Relaxed surfaces of La3P2S (Immm)

Miller indices refer to the conventional cell with roughly a = 4.2 Å, b = 6.0 Å, c = 12.7 Å. A slab's termination, or an adsorbate's site, needn't be the most stable one. Unless it was free, the lattice is the bulk crystal's, which may come from another functional.

A (010) slab (15 La, 10 P and 5 S atoms), relaxed in r2SCAN+rVV10:
30
Lattice="4.2355 0 0 0 12.7036 0 0 0 27.6089" pbc="T T F"
P 2.118 2.127 7.822
S 2.118 6.352 7.815
P 2.118 10.576 7.822
La 0 0 7.895
La 0 4.184 7.943
La 0 8.52 7.943
S 0 0 10.784
La 2.118 2.143 10.846
P 0 4.238 10.791
La 2.118 6.352 10.85
P 0 8.466 10.791
La 2.118 10.561 10.846
La 0 0 13.804
P 2.118 2.115 13.804
La 0 4.201 13.804
S 2.118 6.352 13.804
La 0 8.503 13.804
P 2.118 10.589 13.804
S 0 0 16.825
La 2.118 2.143 16.763
P 0 4.238 16.817
La 2.118 6.352 16.759
P 0 8.466 16.817
La 2.118 10.561 16.763
La 0 0 19.714
La 0 4.184 19.665
La 0 8.52 19.665
P 2.118 2.127 19.787
S 2.118 6.352 19.793
P 2.118 10.576 19.787

A (103) slab (15 La, 10 P and 5 S atoms), relaxed in r2SCAN+rVV10:
30
Lattice="5.9844 0 0 -2.9922 8.9838 0 0 0 27.6679" pbc="T T F"
P 0 0.002 7.842
P 2.992 3.017 7.842
La 2.992 0.032 7.95
La 0 2.957 7.935
S 0 5.974 7.852
La 2.992 5.994 7.968
P 2.992 0.005 10.824
S 0 2.994 10.811
P 2.992 5.983 10.816
La 2.992 2.992 10.868
La 0 6.015 10.895
La 2.992 8.959 10.851
P 2.992 2.987 13.824
P 0 5.993 13.844
La 2.992 5.964 13.815
La 0 8.982 13.834
S 2.992 8.982 13.834
La 0 3.016 13.853
La 0 0.021 16.817
La 2.992 2.965 16.772
La 0 5.988 16.8
P 0 8.974 16.844
P 0 2.996 16.852
S 2.992 5.986 16.857
La 0 2.986 19.699
La 2.992 6.023 19.733
La 0 8.948 19.718
S 2.992 3.005 19.816
P 0 5.963 19.826
P 2.992 8.978 19.826

A (105) slab (30 La, 20 P and 10 S atoms), relaxed in r2SCAN+rVV10:
60
Lattice="5.9844 0 0 0 24.6955 0 0 0 26.5339" pbc="T T F"
S 2.992 0.177 7.85
La 0 0.262 7.992
La 0 15.492 8.548
P 2.992 15.495 8.487
P 0 2.955 8.608
La 2.992 2.973 8.751
P 0 18.244 9.248
La 2.992 18.194 9.344
P 2.992 5.833 9.371
La 0 5.769 9.484
S 0 8.67 10.019
S 2.992 21.067 10.033
La 2.992 8.65 10.149
La 0 21.027 10.154
P 0 23.976 10.638
P 2.992 11.531 10.654
La 2.992 23.983 10.714
La 0 11.529 10.773
La 2.992 14.449 11.22
P 0 14.509 11.264
La 0 2.167 11.529
P 2.992 2.192 11.512
S 2.992 17.431 12.112
La 0 17.427 12.164
S 0 5.07 12.294
La 2.992 5.061 12.302
P 2.992 7.976 12.946
P 0 20.325 12.906
La 0 7.983 12.979
La 2.992 20.348 12.959
P 0 10.907 13.588
La 2.992 10.9 13.555
La 0 23.23 13.575
P 2.992 23.253 13.628
La 0 13.822 14.232
S 2.992 13.813 14.24
S 0 1.452 14.422
La 2.992 1.455 14.37
P 0 16.691 15.021
La 2.992 16.715 15.005
La 0 4.433 15.314
P 2.992 4.373 15.27
La 2.992 7.353 15.761
La 0 19.595 15.82
P 0 7.352 15.88
P 2.992 19.602 15.896
La 0 10.232 16.385
La 2.992 22.551 16.38
S 2.992 10.213 16.515
S 0 22.511 16.501
La 2.992 13.114 17.05
La 0 0.689 17.19
P 0 13.05 17.162
P 2.992 0.639 17.285
La 0 15.91 17.783
P 2.992 15.928 17.926
P 0 3.388 18.047
La 2.992 3.391 17.986
La 2.992 18.621 18.542
S 0 18.706 18.684
